Relaxed point defects in ScGa15N16 (I-43m)

Each is one defect in a periodic cell, named by the atoms that it adds and removes. Nearby atoms may have rearranged, and its site needn't be the most stable one. Unless it was free, the lattice is the bulk crystal's, which may come from another functional.

N in place of one Sc atom (Ga60N65Sc3, charge +1, atomic moments summing to 0.8 μB), loosely relaxed in r2SCAN:
128
Lattice="-9.0431 -9.0431 0 -9.0431 0 -9.0431 0 -9.0431 -9.0431" pbc="T T T"
Ga -11.324 -11.325 -18.074
N -16.961 -16.963 -17.037
N -14.704 -14.705 -16.954
N -12.453 -12.454 -16.941
N -10.277 -10.277 -16.869
Ga -9.048 -6.816 -15.851
Ga -9.054 -11.308 -15.807
Ga -11.307 -9.054 -15.808
N -14.71 -16.959 -14.701
N -12.38 -14.77 -14.737
N -16.957 -14.711 -14.701
N -10.188 -12.453 -14.671
N -14.769 -12.381 -14.737
N -12.452 -10.189 -14.671
N -7.93 -10.159 -14.701
N -10.158 -7.93 -14.701
Ga -6.8 -11.28 -13.584
Ga -9.045 -9.045 -13.559
Ga -11.28 -6.8 -13.585
Sc -13.57 -13.57 -13.547
Ga -11.294 -11.295 -13.538
Ga -6.804 -6.806 -13.548
N -7.907 -12.442 -12.453
N -12.441 -7.908 -12.453
N -12.393 -16.973 -12.395
N -14.756 -14.757 -12.351
N -10.162 -14.735 -12.4
N -16.971 -12.395 -12.395
N -14.734 -10.163 -12.399
N -10.165 -10.165 -12.427
N -5.638 -10.176 -12.448
N -7.925 -7.925 -12.424
N -10.175 -5.639 -12.448
N -12.385 -12.386 -12.343
Ga -11.274 -13.571 -11.27
Ga -6.784 -13.556 -11.306
Ga -13.569 -11.275 -11.269
Ga -9.03 -11.319 -11.324
Ga -4.511 -11.287 -11.295
Ga -6.766 -9.055 -11.321
Ga -11.318 -9.031 -11.324
Ga -13.556 -6.784 -11.306
Ga -9.054 -6.767 -11.321
Ga -4.519 -6.816 -11.27
Ga -11.287 -4.512 -11.296
Ga -6.814 -4.521 -11.27
N -12.383 -14.75 -10.153
N -7.907 -14.685 -10.178
N -14.749 -12.384 -10.152
N -10.156 -12.432 -10.165
N -5.632 -12.443 -10.183
N -12.43 -10.157 -10.165
N -7.851 -10.235 -10.235
N -3.38 -10.167 -10.159
N -14.685 -7.908 -10.177
N -10.235 -7.851 -10.235
N -5.655 -7.931 -10.16
N -7.93 -5.655 -10.16
N -12.443 -5.633 -10.183
N -10.166 -3.381 -10.159
N -9.884 -17.172 -10.076
N -17.18 -9.875 -10.068
Ga -9.03 -13.559 -9.053
Ga -6.76 -11.323 -9.058
Ga -13.557 -9.031 -9.054
Ga -11.322 -6.761 -9.058
Ga -13.563 -13.566 -9.045
Ga -11.314 -11.316 -9.045
Ga -4.524 -9.051 -9.043
Sc -9.042 -9.04 -9.044
Ga -6.767 -6.768 -9.04
Ga -2.195 -6.845 -8.992
Ga -13.571 -4.529 -9.041
Ga -9.051 -4.525 -9.043
Ga -6.841 -2.2 -8.989
N -10.14 -14.705 -7.935
N -12.441 -12.443 -7.923
N -7.915 -12.434 -7.93
N -10.233 -10.234 -7.858
N -5.651 -10.171 -7.925
N -14.704 -10.141 -7.936
N -12.433 -7.916 -7.93
N -7.85 -7.85 -7.855
N -3.374 -7.943 -7.928
N -10.17 -5.652 -7.925
N -5.64 -5.641 -7.92
N -7.943 -3.375 -7.928
Ga -11.283 -13.578 -6.815
Ga -6.804 -13.563 -6.8
Ga -13.576 -11.284 -6.815
Ga -9.044 -11.323 -6.782
Ga -4.538 -11.295 -6.79
Ga -11.322 -9.045 -6.781
Ga -6.759 -9.037 -6.778
Ga -13.562 -6.805 -6.8
Ga -9.036 -6.759 -6.777
Ga -4.502 -6.798 -6.813
Ga -11.295 -4.54 -6.79
Ga -6.797 -4.503 -6.813
Ga -6.815 -0.006 -6.807
N -10.167 -12.45 -5.657
N -12.449 -10.168 -5.657
N -7.918 -10.165 -5.67
N -10.164 -7.919 -5.67
N -5.629 -7.913 -5.657
N -3.325 -5.711 -5.725
N -7.912 -5.629 -5.657
N -5.711 -3.325 -5.727
Ga -11.295 -11.295 -4.551
Ga -9.035 -9.036 -4.56
Ga -6.775 -6.776 -4.558
Ga -6.812 -11.277 -4.525
Ga -4.53 -9.041 -4.513
Ga -11.277 -6.813 -4.524
Ga -9.041 -4.531 -4.513
Sc -4.513 -4.512 -4.534
Ga -0.002 -4.522 -4.523
Ga -4.52 -0.003 -4.522
N -10.159 -10.159 -3.428
N -7.907 -7.908 -3.443
N -5.704 -5.705 -3.35
N -3.321 -3.322 -3.342
Ga -6.782 -8.957 -2.284
Ga -8.958 -6.785 -2.282
Ga -0.076 -2.242 -2.266
Ga -2.236 -0.072 -2.261
N -9.009 -9.02 -0.268
Ga -6.775 -6.775 -0.025

N in place of one Sc atom (Ga60N65Sc3, charge +3, atomic moments summing to 0.8 μB), loosely relaxed in r2SCAN:
128
Lattice="-9.0431 -9.0431 0 -9.0431 0 -9.0431 0 -9.0431 -9.0431" pbc="T T T"
N -16.888 -17.188 -17.086
N -14.722 -14.731 -16.944
N -12.45 -12.434 -16.936
N -14.715 -16.97 -14.696
N -12.394 -14.757 -14.742
N -16.984 -14.747 -14.74
N -14.786 -12.379 -14.744
N -10.196 -12.449 -14.681
N -12.423 -10.172 -14.739
N -7.92 -10.176 -14.682
N -10.145 -7.955 -14.73
Ga -4.54 -9.059 -13.562
Ga -11.279 -6.795 -13.571
Ga -6.829 -6.813 -13.565
Sc -13.595 -13.57 -13.549
Ga -9.063 -13.629 -13.502
Ga -11.304 -11.279 -13.545
Ga -6.787 -11.331 -13.524
Ga -9.058 -9.063 -13.542
N -12.426 -7.923 -12.46
N -12.478 -16.958 -12.428
N -10.205 -14.75 -12.38
N -14.811 -14.748 -12.376
N -7.932 -12.473 -12.428
N -16.993 -12.378 -12.374
N -12.393 -12.369 -12.38
N -14.721 -10.165 -12.409
N -10.172 -10.179 -12.432
N -5.669 -10.182 -12.437
N -7.948 -7.933 -12.439
N -10.168 -5.646 -12.447
Ga -11.313 -13.557 -11.278
Ga -6.817 -13.605 -11.278
Ga -13.567 -11.28 -11.276
Ga -9.056 -11.335 -11.305
Ga -4.58 -11.323 -11.306
Ga -6.807 -9.058 -11.317
Ga -2.348 -9.081 -11.342
Ga -11.318 -9.048 -11.311
Ga -13.53 -6.793 -11.301
Ga -9.06 -6.78 -11.312
Ga -4.585 -6.799 -11.294
Ga -11.281 -4.531 -11.303
Ga -6.837 -4.516 -11.272
N -12.49 -14.685 -10.191
N -10.178 -12.452 -10.159
N -5.669 -12.472 -10.163
N -14.741 -12.401 -10.166
N -12.426 -10.176 -10.161
N -7.876 -10.247 -10.232
N -3.459 -10.166 -10.165
N -14.635 -7.915 -10.165
N -10.241 -7.86 -10.231
N -5.7 -7.922 -10.17
N -12.428 -5.631 -10.166
N -7.953 -5.648 -10.157
N -10.281 -17.047 -10.123
N -7.942 -14.743 -10.144
N -10.152 -3.359 -10.126
N -16.966 -9.925 -9.957
Ga -15.783 -6.797 -9.097
Ga -9.059 -13.577 -9.043
Ga -11.323 -11.334 -9.03
Ga -6.803 -11.336 -9.046
Ga -13.528 -9.055 -9.031
Sc -9.062 -9.056 -9.028
Ga -4.608 -9.045 -9.044
Ga -11.32 -6.781 -9.041
Ga -6.806 -6.771 -9.037
Ga -2.357 -6.743 -9.039
Ga -13.603 -4.563 -9.045
Ga -9.06 -4.549 -9.02
Ga -4.555 -4.506 -9.041
Ga -6.753 -2.241 -8.984
N -17.631 -9.158 -8.852
N -0.836 -8.809 -8.949
N -10.174 -14.749 -7.952
N -12.44 -12.476 -7.909
N -7.947 -12.449 -7.92
N -14.638 -10.197 -7.898
N -5.694 -10.176 -7.917
N -12.427 -7.927 -7.907
N -3.478 -7.897 -7.947
N -10.175 -5.661 -7.908
N -5.676 -5.638 -7.92
N -7.93 -3.386 -7.925
N -10.251 -10.247 -7.843
N -7.873 -7.854 -7.843
Ga -0.014 -6.852 -6.863
Ga -11.281 -13.597 -6.803
Ga -6.827 -13.57 -6.802
Ga -9.066 -11.329 -6.765
Ga -4.579 -11.288 -6.796
Ga -11.326 -9.063 -6.754
Ga -6.802 -9.045 -6.758
Ga -13.56 -6.819 -6.789
Ga -9.056 -6.784 -6.752
Ga -4.582 -6.774 -6.782
Ga -11.302 -4.56 -6.792
Ga -6.79 -4.554 -6.77
Ga -4.49 -2.284 -6.773
Ga -6.708 -0.081 -6.754
Ga -2.419 -8.847 -6.711
Ga -8.858 -2.462 -6.579
N -3.333 -5.737 -5.72
N -5.72 -3.351 -5.699
N -10.183 -12.463 -5.639
N -12.443 -10.189 -5.616
N -7.949 -10.17 -5.646
N -10.182 -7.93 -5.638
N -5.667 -7.921 -5.633
N -7.934 -5.65 -5.625
Ga -9.043 -13.564 -4.524
Ga -11.282 -11.303 -4.507
Ga -6.83 -11.276 -4.512
Ga -9.058 -9.047 -4.519
Ga -4.546 -9.036 -4.507
Ga -11.313 -6.819 -4.519
Ga -6.811 -6.804 -4.502
Sc -4.513 -4.54 -4.508
N -10.179 -10.152 -3.361
N -7.94 -7.932 -3.373
N -5.713 -5.726 -3.325
N -3.332 -3.333 -3.311
Ga -6.749 -8.965 -2.251
Ga -9.047 -6.834 -2.225
Ga -0.034 -2.178 -2.195
Ga -2.468 -2.412 -0.175

N in place of one Sc atom (Ga60N65Sc3, charge -1, atomic moments summing to 0.8 μB), loosely relaxed in r2SCAN:
128
Lattice="-9.0431 -9.0431 0 -9.0431 0 -9.0431 0 -9.0431 -9.0431" pbc="T T T"
N -14.758 -14.753 -16.991
N -12.377 -12.371 -16.992
N -17.149 -17.155 -16.88
N -9.975 -9.982 -16.881
N -12.387 -14.743 -14.809
N -14.741 -12.387 -14.796
N -14.732 -16.975 -14.743
N -16.961 -14.711 -14.704
N -10.153 -12.396 -14.743
N -12.419 -10.167 -14.705
N -7.899 -10.186 -14.628
N -10.181 -7.905 -14.609
Sc -13.561 -13.568 -13.577
Ga -11.274 -11.285 -13.571
Ga -6.8 -6.812 -13.571
Ga -6.773 -11.313 -13.534
Ga -9.039 -9.047 -13.532
Ga -11.307 -6.779 -13.518
N -12.469 -16.956 -12.508
N -10.174 -14.661 -12.507
N -16.946 -12.453 -12.471
N -14.677 -10.182 -12.471
N -14.752 -14.767 -12.398
N -7.906 -12.46 -12.431
N -12.362 -12.376 -12.398
N -10.165 -10.172 -12.419
N -5.626 -10.18 -12.431
N -12.462 -7.91 -12.418
N -7.914 -7.921 -12.418
N -10.176 -5.624 -12.418
Ga -11.282 -13.584 -11.305
Ga -6.807 -13.598 -11.269
Ga -18.037 -11.259 -11.3
Ga -13.565 -11.295 -11.306
Ga -9.036 -11.332 -11.314
Ga -4.489 -11.279 -11.269
Ga -15.871 -9.092 -11.3
Ga -6.754 -9.05 -11.314
Ga -11.326 -9.043 -11.312
Ga -13.599 -6.811 -11.257
Ga -9.043 -6.76 -11.312
Ga -4.502 -6.804 -11.305
Ga -11.276 -4.488 -11.257
Ga -6.791 -4.522 -11.306
N -10.287 -16.842 -10.386
N -12.43 -14.699 -10.185
N -7.954 -14.728 -10.172
N -14.668 -12.461 -10.193
N -10.165 -12.445 -10.17
N -5.64 -12.447 -10.176
N -16.888 -10.242 -10.242
N -12.435 -10.176 -10.167
N -7.853 -10.233 -10.235
N -3.359 -10.132 -10.172
N -14.725 -7.954 -10.154
N -10.23 -7.856 -10.234
N -5.641 -7.921 -10.17
N -7.91 -5.651 -10.167
N -12.447 -5.639 -10.167
N -10.133 -3.362 -10.155
Ga -11.233 -15.896 -9.087
Ga -13.548 -13.581 -9.069
Ga -15.84 -11.289 -9.107
Ga -6.765 -11.322 -9.053
Ga -11.318 -6.768 -9.051
Ga -9.057 -13.586 -9.047
Ga -4.524 -13.563 -9.037
Ga -11.323 -11.336 -9.045
Ga -13.578 -9.066 -9.045
Sc -9.042 -9.045 -9.036
Ga -4.5 -9.03 -9.047
Ga -6.751 -6.763 -9.044
Ga -9.021 -4.508 -9.045
N -0.398 -8.643 -8.244
N -10.166 -14.711 -7.922
N -12.44 -12.461 -7.917
N -7.928 -12.439 -7.938
N -14.692 -10.197 -7.927
N -10.236 -10.244 -7.862
N -5.648 -10.159 -7.938
N -12.433 -7.935 -7.937
N -3.375 -7.921 -7.922
N -7.843 -7.849 -7.862
N -10.152 -5.653 -7.936
N -5.625 -5.646 -7.917
N -7.889 -3.394 -7.927
Ga -11.289 -13.588 -6.81
Ga -6.811 -13.576 -6.819
Ga -13.568 -11.312 -6.81
Ga -9.052 -11.332 -6.774
Ga -4.51 -11.275 -6.819
Ga -11.325 -9.059 -6.773
Ga -6.754 -9.034 -6.774
Ga -13.579 -6.813 -6.831
Ga -9.027 -6.761 -6.773
Ga -4.499 -6.797 -6.81
Ga -11.273 -4.506 -6.831
Ga -6.774 -4.518 -6.81
Ga -8.951 -2.248 -6.78
Ga -6.795 -0.092 -6.78
Ga -2.262 -8.977 -6.736
Ga -0.066 -6.78 -6.736
N -10.179 -12.46 -5.655
N -12.449 -10.193 -5.657
N -7.916 -10.17 -5.683
N -10.162 -7.924 -5.68
N -5.627 -7.907 -5.655
N -3.331 -5.712 -5.7
N -7.894 -5.637 -5.656
N -5.698 -3.345 -5.7
Ga -13.581 -9.051 -4.555
Ga -11.292 -6.794 -4.559
Ga -9.036 -4.506 -4.554
Ga -9.042 -13.565 -4.524
Ga -11.28 -11.294 -4.523
Ga -6.793 -11.293 -4.547
Ga -9.037 -9.049 -4.538
Ga -4.521 -9.044 -4.524
Ga -6.792 -6.807 -4.523
Sc -4.516 -4.527 -4.497
N -10.157 -10.178 -3.428
N -7.908 -7.929 -3.427
N -5.714 -5.721 -3.321
N -3.322 -3.329 -3.321
Ga -11.277 -9.016 -2.315
Ga -9.07 -6.809 -2.315
Ga -6.9 -6.891 -0.036
Ga -2.152 -2.143 -0.036

N in place of one Ga atom (Ga59N65Sc4, charge +2), loosely relaxed in r2SCAN:
128
Lattice="-9.0431 -9.0431 0 -9.0431 0 -9.0431 0 -9.0431 -9.0431" pbc="T T T"
N -12.436 -12.446 -16.957
N -14.704 -14.674 -16.923
N -10.217 -10.219 -16.914
N -16.911 -16.824 -16.829
Ga -6.773 -9.023 -15.796
N -12.362 -14.758 -14.761
N -14.739 -12.383 -14.751
N -14.704 -16.917 -14.677
N -10.173 -12.443 -14.691
N -12.438 -10.178 -14.687
N -7.925 -10.159 -14.705
N -10.164 -7.926 -14.694
N -17.187 -14.462 -14.466
Sc -13.527 -13.564 -13.56
Ga -11.275 -11.287 -13.561
Ga -6.81 -11.287 -13.577
Ga -9.042 -9.056 -13.568
Ga -4.521 -9.043 -13.552
Ga -6.812 -6.779 -13.507
N -17.186 -12.665 -12.668
N -9.942 -5.42 -12.669
N -14.707 -10.213 -12.457
N -12.422 -7.874 -12.458
N -12.435 -16.952 -12.448
N -14.742 -14.751 -12.384
N -10.173 -14.689 -12.445
N -12.357 -12.368 -12.372
N -7.912 -12.441 -12.444
N -10.16 -10.16 -12.433
N -5.65 -10.178 -12.448
N -7.92 -7.927 -12.443
Ga -8.986 -6.728 -11.362
Ga -11.32 -18.074 -11.312
Ga -11.274 -13.557 -11.29
Ga -6.812 -13.573 -11.289
Ga -13.543 -11.288 -11.293
Ga -9.036 -11.319 -11.323
Ga -4.527 -11.278 -11.282
Ga -6.766 -9.056 -11.312
Ga -11.31 -9.023 -11.34
Ga -13.585 -6.797 -11.294
Ga -4.516 -6.808 -11.283
Ga -6.814 -4.583 -11.311
N -16.912 -10.3 -10.304
N -10.215 -7.785 -10.306
N -10.214 -16.913 -10.22
N -12.437 -14.684 -10.183
N -7.926 -14.701 -10.162
N -14.707 -12.454 -10.218
N -10.159 -12.429 -10.162
N -5.649 -12.445 -10.182
N -12.414 -10.156 -10.16
N -7.873 -10.215 -10.218
N -3.387 -10.164 -10.168
N -14.713 -7.929 -10.16
N -5.655 -7.922 -10.168
N -12.421 -5.631 -10.218
N -7.922 -5.647 -10.161
N -10.163 -3.395 -10.162
Ga -11.322 -15.818 -9.059
Ga -9.043 -13.565 -9.059
Ga -6.765 -11.31 -9.059
Ga -11.312 -6.75 -9.066
Ga -6.773 -2.293 -9.066
Ga -6.774 -15.794 -9.028
Ga -4.52 -13.55 -9.048
Ga -11.312 -11.336 -9.028
Ga -2.278 -11.309 -9.035
Sc -18.045 -9.043 -9.039
Ga -13.564 -9.043 -9.047
Sc -9.086 -9.041 -9.037
Ga -4.522 -9.043 -9.044
Ga -6.764 -6.777 -9.035
Ga -9.043 -4.522 -9.032
Ga -4.522 -4.536 -9.048
N -10.165 -14.69 -7.929
N -12.424 -12.455 -7.879
N -7.921 -12.44 -7.929
N -14.713 -10.157 -7.931
N -5.655 -10.167 -7.923
N -12.415 -7.929 -7.932
N -7.868 -7.867 -7.87
N -3.387 -7.919 -7.923
N -10.161 -5.657 -7.929
N -5.649 -5.64 -7.913
N -7.924 -3.385 -7.929
N -10.218 -10.306 -7.785
Ga -6.809 -13.503 -6.783
Ga -13.586 -11.293 -6.799
Ga -4.515 -11.282 -6.809
Ga -11.313 -9.063 -6.753
Ga -2.28 -9.055 -6.779
Ga -6.763 -9.032 -6.778
Ga -13.542 -6.794 -6.799
Ga -9.037 -6.764 -6.768
Ga -4.528 -6.804 -6.809
Ga -2.234 -4.583 -6.782
Ga -11.278 -4.53 -6.802
Ga -6.808 -4.513 -6.802
Ga -9.048 -2.279 -6.769
Ga -8.986 -11.362 -6.728
Ga -0.055 -6.724 -6.728
N -10.16 -7.927 -5.662
N -3.347 -5.702 -5.707
N -5.724 -3.329 -5.718
N -12.423 -10.213 -5.634
N -7.921 -10.16 -5.65
N -5.648 -7.909 -5.644
N -7.912 -5.643 -5.647
N -9.94 -12.668 -5.421
Ga -6.812 -11.308 -4.587
Ga -2.231 -6.778 -4.588
N -9.042 -13.564 -4.525
Ga -9.043 -9.029 -4.525
Ga -4.522 -9.043 -4.538
Ga -11.276 -6.799 -4.534
Ga -6.81 -6.799 -4.518
Ga -9.043 -4.521 -4.524
Sc -4.559 -4.52 -4.516
Ga -2.229 -2.264 -4.464
N -10.164 -10.159 -3.4
N -7.925 -7.926 -3.39
N -5.727 -5.718 -3.329
N -3.342 -3.336 -3.34
Ga -6.775 -9.062 -2.296
Ga -9.049 -6.767 -2.28
Ga -2.228 -4.46 -2.267
Ga -0.055 -2.313 -2.317

N in place of one Ga atom (Ga59N65Sc4, charge -2), loosely relaxed in r2SCAN:
128
Lattice="-9.0431 -9.0431 0 -9.0431 0 -9.0431 0 -9.0431 -9.0431" pbc="T T T"
Ga -13.671 -13.675 -18.071
Ga -11.314 -11.309 -18.071
Sc -17.898 -17.864 -18.03
N -16.103 -15.328 -17.297
N -12.487 -12.48 -16.977
N -10.179 -10.165 -16.961
N -16.609 -16.598 -16.902
N -14.778 -14.795 -16.804
Ga -18.047 -15.787 -15.771
N -12.384 -14.763 -14.788
N -7.907 -10.111 -14.765
N -14.764 -12.367 -14.74
N -10.176 -12.426 -14.738
N -12.436 -10.183 -14.719
N -10.171 -7.925 -14.692
N -14.646 -16.969 -14.61
N -16.974 -14.675 -14.584
Sc -13.568 -13.576 -13.581
Ga -11.284 -11.29 -13.579
Ga -6.803 -11.26 -13.623
Ga -13.56 -9.055 -13.573
Ga -9.039 -9.044 -13.58
Ga -11.296 -6.807 -13.57
Ga -6.792 -6.803 -13.528
Ga -9.065 -4.509 -13.506
N -10.239 -14.686 -12.533
N -7.908 -12.395 -12.529
N -14.687 -10.196 -12.468
N -12.435 -7.92 -12.466
N -12.425 -16.969 -12.426
N -14.744 -14.754 -12.354
N -16.961 -12.426 -12.407
N -12.372 -12.381 -12.396
N -10.154 -10.173 -12.449
N -5.641 -10.202 -12.434
N -7.923 -7.936 -12.42
N -10.201 -5.647 -12.415
Ga -11.254 -13.557 -11.298
Ga -9.033 -11.357 -11.328
Ga -13.548 -11.28 -11.301
Ga -4.529 -11.323 -11.262
Ga -6.768 -9.072 -11.318
Ga -15.782 -9.018 -11.31
Ga -11.326 -9.05 -11.335
Ga -13.626 -6.844 -11.271
Ga -9.06 -6.779 -11.315
Ga -4.511 -6.805 -11.281
Ga -11.316 -4.529 -11.251
Ga -6.796 -4.523 -11.276
Ga -9.036 -2.244 -11.273
N -8.116 -14.549 -10.464
N -10.197 -16.905 -10.237
N -12.426 -14.69 -10.18
N -5.666 -12.49 -10.177
N -14.678 -12.439 -10.175
N -10.161 -12.435 -10.155
N -16.908 -10.193 -10.202
N -12.405 -10.19 -10.171
N -7.853 -10.249 -10.235
N -3.395 -10.175 -10.163
N -14.64 -8.007 -10.234
N -10.236 -7.869 -10.231
N -5.654 -7.932 -10.168
N -12.474 -5.667 -10.164
N -7.924 -5.664 -10.164
N -10.17 -3.393 -10.152
Ga -11.289 -15.812 -9.057
Ga -8.937 -13.667 -9.068
Ga -6.776 -11.353 -9.052
Ga -15.803 -11.297 -9.053
Ga -11.306 -11.342 -9.056
Ga -13.582 -9.029 -9.096
Ga -11.343 -6.788 -9.051
Ga -13.552 -13.568 -9.05
Sc -9.052 -9.069 -9.042
Ga -4.521 -9.052 -9.044
Ga -6.765 -6.776 -9.04
Ga -9.045 -4.527 -9.044
N -10.142 -14.715 -7.916
N -12.433 -12.456 -7.91
N -7.922 -12.436 -7.912
N -14.678 -10.162 -7.92
N -5.66 -10.176 -7.937
N -12.425 -7.958 -7.917
N -7.855 -7.866 -7.863
N -3.384 -7.922 -7.94
N -10.167 -5.67 -7.935
N -5.639 -5.648 -7.919
N -7.916 -3.39 -7.939
N -10.235 -10.255 -7.849
Ga -11.269 -13.588 -6.81
Ga -13.561 -11.294 -6.812
Ga -9.053 -11.344 -6.774
Ga -4.543 -11.307 -6.806
Ga -11.323 -9.078 -6.772
Ga -6.767 -9.056 -6.772
Ga -15.732 -8.967 -6.777
Ga -2.257 -9.045 -6.79
Ga -13.549 -6.861 -6.778
Ga -9.043 -6.778 -6.772
Ga -4.506 -6.806 -6.806
Ga -11.299 -4.535 -6.822
Ga -6.8 -4.515 -6.809
Ga -9.044 -2.245 -6.812
Ga -6.862 -13.573 -6.746
N -7.932 -10.18 -5.668
N -10.171 -7.944 -5.671
N -5.639 -7.924 -5.664
N -3.328 -5.715 -5.722
N -7.913 -5.648 -5.662
N -5.708 -3.331 -5.732
N -10.178 -12.456 -5.629
N -12.438 -10.198 -5.63
Ga -11.31 -6.813 -4.563
Ga -6.806 -11.286 -4.521
Ga -9.043 -9.058 -4.532
Ga -6.798 -6.809 -4.526
Ga -9.053 -4.514 -4.545
Sc -4.516 -4.519 -4.528
Ga -2.24 -2.259 -4.497
Ga -4.497 -0.033 -4.48
N -10.162 -10.172 -3.383
N -7.927 -7.946 -3.431
N -5.691 -5.717 -3.382
N -3.332 -3.34 -3.315
Ga -9.063 -6.754 -2.354
Ga -6.831 -4.555 -2.3
Ga -2.249 -0.003 -2.247

N in place of one Ga atom (Ga59N65Sc4, charge -4), loosely relaxed in r2SCAN:
128
Lattice="-9.0431 -9.0431 0 -9.0431 0 -9.0431 0 -9.0431 -9.0431" pbc="T T T"
Ga -13.585 -13.6 -18.034
Ga -11.263 -11.252 -18.048
N -12.407 -12.409 -16.963
N -10.17 -10.14 -16.963
N -14.621 -14.614 -16.867
N -17.088 -17.154 -16.399
Ga -9.046 -11.227 -15.847
Ga -11.248 -9.031 -15.837
Ga -6.73 -9.09 -15.718
Ga -9.019 -6.759 -15.746
N -12.361 -14.757 -14.768
N -10.156 -12.426 -14.701
N -14.755 -12.341 -14.747
N -12.423 -10.155 -14.701
N -14.638 -16.959 -14.648
N -16.945 -14.632 -14.64
N -7.892 -10.267 -14.598
N -10.218 -7.895 -14.625
Sc -13.565 -13.562 -13.596
Ga -9.055 -13.566 -13.553
Ga -11.278 -11.278 -13.575
Ga -13.544 -9.035 -13.553
Ga -9.031 -9.046 -13.607
Ga -6.791 -6.799 -13.585
Ga -18.067 -13.535 -13.535
Ga -6.796 -11.356 -13.515
Ga -11.294 -6.786 -13.542
N -12.47 -16.963 -12.469
N -10.213 -14.704 -12.484
N -14.686 -10.157 -12.466
N -12.415 -7.895 -12.451
N -14.754 -14.742 -12.376
N -7.899 -12.493 -12.403
N -16.951 -12.404 -12.423
N -12.378 -12.37 -12.393
N -10.15 -10.167 -12.427
N -5.631 -10.205 -12.425
N -7.914 -7.923 -12.436
N -10.169 -5.615 -12.423
Ga -11.28 -13.562 -11.306
Ga -9.034 -11.341 -11.323
Ga -4.518 -11.318 -11.255
Ga -18.049 -11.244 -11.275
Ga -13.563 -11.247 -11.306
Ga -6.763 -9.059 -11.328
Ga -2.34 -9.069 -11.317
Ga -11.33 -9.045 -11.324
Ga -9.043 -6.764 -11.326
Ga -4.52 -6.793 -11.299
Ga -11.267 -4.49 -11.25
Ga -6.792 -4.501 -11.291
Ga -13.557 -6.821 -11.235
N -10.449 -16.907 -10.287
N -8.093 -14.607 -10.298
N -14.469 -8.07 -10.278
N -12.47 -14.652 -10.183
N -5.631 -12.46 -10.164
N -14.686 -12.416 -10.179
N -10.171 -12.432 -10.161
N -16.856 -10.184 -10.247
N -12.385 -10.208 -10.153
N -7.853 -10.235 -10.231
N -3.42 -10.192 -10.152
N -10.221 -7.856 -10.232
N -5.653 -7.922 -10.166
N -12.414 -5.615 -10.165
N -7.917 -5.643 -10.163
N -10.139 -3.354 -10.155
N -7.944 -15.969 -9.826
Sc -8.734 -17.619 -9.133
Ga -13.578 -13.541 -9.055
Ga -15.821 -11.255 -9.062
Ga -2.303 -6.771 -9.064
Ga -9.046 -13.583 -9.035
Ga -11.314 -11.342 -9.04
Ga -6.764 -11.349 -9.05
Sc -9.048 -9.054 -9.033
Ga -13.554 -9.043 -9.044
Ga -4.511 -9.044 -9.036
Ga -11.325 -6.762 -9.044
Ga -6.761 -6.758 -9.04
Ga -9.033 -4.491 -9.037
N -10.168 -14.716 -7.912
N -12.437 -12.461 -7.9
N -7.927 -12.433 -7.913
N -14.668 -10.186 -7.89
N -5.657 -10.167 -7.925
N -12.405 -7.93 -7.911
N -7.85 -7.851 -7.857
N -3.404 -7.913 -7.908
N -10.151 -5.643 -7.925
N -5.645 -5.63 -7.91
N -7.912 -3.36 -7.927
N -10.232 -10.25 -7.846
Ga -11.277 -13.591 -6.799
Ga -6.766 -13.592 -6.826
Ga -9.042 -11.342 -6.766
Ga -4.505 -11.287 -6.796
Ga -11.331 -9.058 -6.769
Ga -6.756 -9.042 -6.763
Ga -13.605 -6.785 -6.848
Ga -9.04 -6.758 -6.764
Ga -4.51 -6.795 -6.795
Ga -11.29 -4.507 -6.798
Ga -6.808 -4.491 -6.805
Ga -4.521 -2.268 -6.789
N -7.925 -10.178 -5.679
N -10.172 -7.932 -5.676
N -5.632 -7.906 -5.652
N -3.337 -5.7 -5.704
N -7.91 -5.626 -5.654
N -5.692 -3.364 -5.692
N -10.179 -12.451 -5.634
N -12.437 -10.198 -5.633
Ga -9.047 -9.062 -4.555
Ga -11.313 -6.804 -4.552
Ga -11.279 -11.296 -4.503
Ga -6.779 -11.262 -4.518
Ga -6.803 -6.798 -4.526
Sc -4.513 -4.539 -4.482
Ga -4.522 -0.018 -4.516
N -7.937 -7.94 -3.5
N -10.173 -10.16 -3.393
N -5.697 -5.741 -3.332
N -3.318 -3.331 -3.316
Ga -9.136 -6.906 -2.311
Ga -6.756 -8.908 -2.22
Ga -6.78 -4.601 -2.196
